Relaxed surfaces of NdCI (C2/m)

Miller indices refer to the conventional cell with roughly a = 7.4 Å, b = 4.0 Å, c = 10.7 Å, beta = 93.5°. A slab's termination, or an adsorbate's site, needn't be the most stable one. Unless it was free, the lattice is the bulk crystal's, which may come from another functional.

A (001) slab (2 C, 2 I and 2 Nd atoms), relaxed in r2SCAN+rVV10:
6
Lattice="4.0295 0 0 -2.0147 3.7454 0 0 0 22.7379" pbc="T T F"
I 0 1.523 7.76
Nd 2.015 2.749 9.906
C 2.015 0.576 11.055
C 0 3.169 11.683
Nd 0 0.996 12.832
I 2.015 2.223 14.978
